Relaxed structures: R-3m RbSmSe2(10-14) on I-42d ZnGeP2(110)

3 cells of RbSmSe2(10-14) on 3 of ZnGeP2(110), with [12-3-1] along [001]; the film is strained by +4.2% and −1.6% in the plane and −0.4% along its normal. The learned potential PET-MAD placed the film on the substrate, for up to three pairs of terminations. DFT then relaxed up to 6 Å on each side of the interface, with the rest of the substrate held and the rest of the film rigid, and the same atoms of each slab alone.

The interface (36 Ge, 72 P, 18 Rb, 36 Se, 18 Sm and 36 Zn atoms), relaxed in r2SCAN+rVV10:
216
Lattice="-8.6715 6.2368 0 -2.3926 -12.4735 0 0 0 53.76" pbc="T T F"
P -7.881 -3.837 6.889
P -1.302 -3.837 6.889
P -3.395 2.4 6.889
P -10.079 -6.886 7.126
P -3.501 -6.886 7.126
P -5.594 -0.649 7.126
Zn -3.771 -9.205 7.593
Ge -8.044 -5.921 7.613
Ge -1.466 -5.921 7.613
Zn -5.864 -2.968 7.593
Ge -3.559 0.316 7.613
Zn -7.957 3.268 7.593
Zn -8.777 -3.158 9.025
Zn -2.199 -3.158 9.025
Zn -4.292 3.079 9.025
P -6.703 -7.032 9.118
Ge -4.517 -6.229 9.116
P -8.796 -0.795 9.118
P -2.217 -0.795 9.118
Ge -6.61 0.007 9.116
Ge -0.032 0.007 9.116
P -2.347 -10.135 9.176
P -4.44 -3.898 9.176
P -6.533 2.339 9.176
P -3.432 -7.014 11.05
P -5.525 -0.778 11.05
P -7.618 5.459 11.05
P -5.64 -10.116 11.059
Ge -3.437 -9.344 11.073
Zn -7.79 -6.239 11.079
Zn -1.212 -6.239 11.079
P -7.733 -3.879 11.059
P -1.154 -3.879 11.059
Ge -5.53 -3.107 11.073
Zn -3.304 -0.003 11.079
Ge -7.623 3.129 11.073
P -2.346 -10.122 12.969
P -6.7 -7.029 13.001
Zn -4.486 -6.237 12.985
P -4.439 -3.885 12.969
Ge -8.821 -3.118 12.985
Ge -2.243 -3.118 12.985
P -8.793 -0.793 13.001
P -2.215 -0.793 13.001
Zn -6.579 0 12.985
Zn 0 0 12.985
P -6.532 2.352 12.969
Ge -4.336 3.118 12.985
Zn -3.439 -9.355 14.906
P -9.971 -7.003 14.922
P -3.392 -7.003 14.922
Ge -7.775 -6.237 14.906
Ge -1.196 -6.237 14.906
P -7.747 -3.911 14.89
P -1.168 -3.911 14.89
Zn -5.532 -3.118 14.906
P -5.485 -0.766 14.922
Ge -3.289 0 14.906
P -3.261 2.326 14.89
Zn -7.625 3.118 14.906
P -2.365 -10.148 16.843
P -6.682 -7.003 16.81
Ge -4.486 -6.237 16.826
P -4.458 -3.911 16.843
Zn -8.821 -3.118 16.826
Zn -2.243 -3.118 16.826
P -8.774 -0.766 16.81
P -2.196 -0.767 16.81
Ge -6.579 0 16.826
Ge 0 0 16.826
P -6.551 2.326 16.843
Zn -4.336 3.118 16.826
Ge -3.439 -9.355 18.747
P -3.411 -7.029 18.731
Zn -7.775 -6.237 18.747
Zn -1.196 -6.237 18.747
Ge -5.532 -3.118 18.747
P -5.504 -0.793 18.731
Zn -3.289 0 18.747
Ge -7.625 3.118 18.747
P -7.597 5.444 18.731
P -5.635 -10.122 18.763
P -7.728 -3.885 18.763
P -1.15 -3.885 18.763
P -2.346 -10.122 20.651
P -6.7 -7.029 20.684
Zn -4.486 -6.237 20.668
P -4.439 -3.885 20.651
Ge -8.821 -3.118 20.668
Ge -2.243 -3.118 20.668
P -8.793 -0.793 20.684
P -2.215 -0.793 20.684
Zn -6.579 0 20.668
Zn 0 0 20.668
P -6.532 2.352 20.651
Ge -4.336 3.118 20.668
Zn -3.439 -9.355 22.588
P -9.971 -7.003 22.604
P -3.392 -7.003 22.604
Ge -7.775 -6.237 22.588
Ge -1.196 -6.237 22.588
P -7.747 -3.911 22.572
P -1.168 -3.911 22.572
Zn -5.532 -3.118 22.588
P -5.485 -0.766 22.604
Ge -3.289 0 22.588
P -3.261 2.326 22.572
Zn -7.625 3.118 22.588
P -2.373 -10.128 24.509
P -6.68 -7.001 24.506
Ge -11.043 -6.221 24.501
Ge -4.477 -6.223 24.524
P -4.437 -3.9 24.511
Zn -8.832 -3.111 24.483
P -2.163 -0.789 24.478
P -8.804 -0.738 24.533
Ge -6.598 0.008 24.48
P -6.606 2.334 24.523
Zn -4.399 3.132 24.451
Zn -2.214 -3.153 24.585
P -5.454 -0.791 26.337
Ge -3.467 -9.288 26.399
P -7.647 -4.003 26.375
Ge -5.502 -3.117 26.426
Zn -3.248 -0.015 26.392
P -3.244 2.323 26.354
Ge -7.711 3.091 26.446
P -7.601 5.433 26.435
P -3.434 -6.978 26.461
Zn -7.724 -6.36 26.547
Zn -1.215 -6.2 26.537
P -1.242 -3.839 26.674
Ge -9.042 -2.844 27.704
Ge -6.96 -9.14 27.888
Zn -6.822 0.104 27.939
Zn -0.428 0.247 27.867
P -2.388 -9.965 28.342
P -4.54 -3.821 28.391
P -6.629 2.427 28.386
Zn -4.5 -6.235 28.457
Ge -2.453 -2.781 28.498
P -8.839 -0.812 28.526
P -2.484 -0.502 28.522
P -6.758 -7.082 28.661
Se -3.293 -6.483 30.678
Rb -7.484 5.147 30.753
Se -2.068 -2.78 30.96
Rb -8.383 1.058 31.16
Se -3.894 -10.514 31.253
Sm -5.524 -8.144 31.344
Rb -9.394 -2.903 31.263
Sm -3.641 0.156 31.314
Sm -4.771 -4.023 31.357
Se -6.099 -1.466 31.424
Se -5.334 2.474 31.492
Se -7.132 -5.556 31.576
Se -5.425 -8.106 34.221
Rb -2.278 -6.7 34.235
Se -4.582 -3.997 34.223
Se -3.733 0.102 34.219
Rb -1.402 -2.581 34.323
Rb -3.016 -10.901 34.389
Sm -7.061 -5.654 34.407
Sm -6.192 -1.504 34.354
Sm -5.398 2.624 34.388
Se -9.408 -7.385 34.519
Se -7.805 0.961 34.538
Se -8.62 -3.137 34.57
Se -7.048 -5.706 37.311
Se -6.251 -1.548 37.311
Se -5.453 2.609 37.311
Rb -4.676 -8.345 37.492
Sm -9.41 -7.301 37.492
Rb -3.879 -4.187 37.492
Sm -8.612 -3.143 37.492
Rb -3.081 -0.03 37.492
Sm -7.814 1.015 37.492
Se -2.304 -10.981 37.672
Se -1.507 -6.823 37.672
Se -0.709 -2.666 37.672
Se -9.447 -7.346 40.448
Se -8.65 -3.188 40.448
Se -7.852 0.97 40.448
Sm -2.34 -11.019 40.628
Sm -1.542 -6.861 40.628
Rb -6.278 -5.827 40.629
Sm -0.745 -2.703 40.628
Rb -5.48 -1.669 40.629
Rb -4.683 2.489 40.629
Se -3.906 -8.463 40.809
Se -3.108 -4.305 40.809
Se -2.311 -0.147 40.809
Se -2.324 -10.983 43.53
Se -1.526 -6.825 43.53
Se -0.729 -2.667 43.53
Sm -3.853 -8.51 43.715
Rb -8.667 -7.457 43.733
Sm -3.055 -4.352 43.715
Rb -7.869 -3.299 43.733
Sm -2.258 -0.195 43.715
Rb -7.072 0.859 43.733
Se -5.444 -6.027 43.783
Se -4.646 -1.869 43.783
Se -3.849 2.289 43.783
Sm -5.574 -5.996 46.533
Sm -4.776 -1.838 46.533
Sm -3.978 2.32 46.533
Se -3.985 -8.478 46.588
Se -3.187 -4.321 46.588
Se -2.39 -0.163 46.588
Se -7.776 -7.719 46.979
Rb -10.256 -4.956 46.973
Se -6.979 -3.561 46.979
Rb -9.458 -0.798 46.973
Se -6.181 0.596 46.979
Rb -8.661 3.36 46.973

The strained slab of R-3m RbSmSe2(10-14) alone (18 Rb, 36 Se and 18 Sm atoms), relaxed in r2SCAN+rVV10:
72
Lattice="-8.6715 6.2368 0 -2.3926 -12.4735 0 0 0 30.24" pbc="T T F"
Se -3.761 -10.618 7.149
Se -2.964 -6.46 7.149
Rb -9.228 -2.968 7.131
Se -2.166 -2.303 7.149
Rb -8.432 1.193 7.132
Rb -7.628 5.34 7.13
Se -6.859 -5.687 7.495
Se -6.061 -1.529 7.495
Se -5.264 2.629 7.495
Sm -5.224 -8.174 7.569
Sm -4.427 -4.016 7.569
Sm -3.628 0.141 7.569
Rb -2.979 -10.876 10.433
Se -5.355 -8.14 10.364
Rb -2.182 -6.72 10.434
Sm -6.999 -5.652 10.42
Se -4.557 -3.982 10.364
Rb -1.384 -2.561 10.434
Sm -6.202 -1.494 10.42
Se -3.759 0.176 10.364
Sm -5.404 2.664 10.42
Se -9.368 -7.334 10.589
Se -8.571 -3.176 10.59
Se -7.773 0.982 10.59
Se -6.972 -5.706 13.38
Se -6.175 -1.548 13.38
Se -5.377 2.61 13.38
Rb -4.6 -8.345 13.561
Sm -9.334 -7.3 13.56
Rb -3.803 -4.187 13.561
Sm -8.536 -3.142 13.56
Rb -3.005 -0.029 13.561
Sm -7.739 1.016 13.56
Se -2.228 -10.981 13.74
Se -1.431 -6.823 13.74
Se -0.633 -2.665 13.74
Se -9.371 -7.346 16.517
Se -8.574 -3.188 16.517
Se -7.776 0.97 16.517
Sm -2.264 -11.019 16.697
Sm -1.466 -6.861 16.697
Rb -6.202 -5.827 16.697
Sm -0.669 -2.703 16.697
Rb -5.404 -1.669 16.697
Rb -4.607 2.489 16.697
Se -3.83 -8.463 16.877
Se -3.032 -4.305 16.877
Se -2.235 -0.147 16.877
Se -2.248 -10.983 19.598
Se -1.45 -6.825 19.598
Se -0.653 -2.667 19.598
Sm -3.777 -8.51 19.783
Rb -8.591 -7.456 19.801
Sm -2.979 -4.352 19.783
Rb -7.793 -3.299 19.801
Sm -2.182 -0.194 19.783
Rb -6.996 0.859 19.801
Se -5.368 -6.027 19.852
Se -4.57 -1.869 19.852
Se -3.773 2.289 19.852
Sm -5.498 -5.996 22.602
Sm -4.7 -1.838 22.602
Sm -3.903 2.32 22.602
Se -3.909 -8.478 22.656
Se -3.111 -4.32 22.656
Se -2.314 -0.162 22.656
Se -7.7 -7.719 23.047
Rb -10.18 -4.956 23.042
Se -6.903 -3.561 23.047
Rb -9.382 -0.798 23.042
Se -6.105 0.597 23.047
Rb -8.585 3.36 23.042
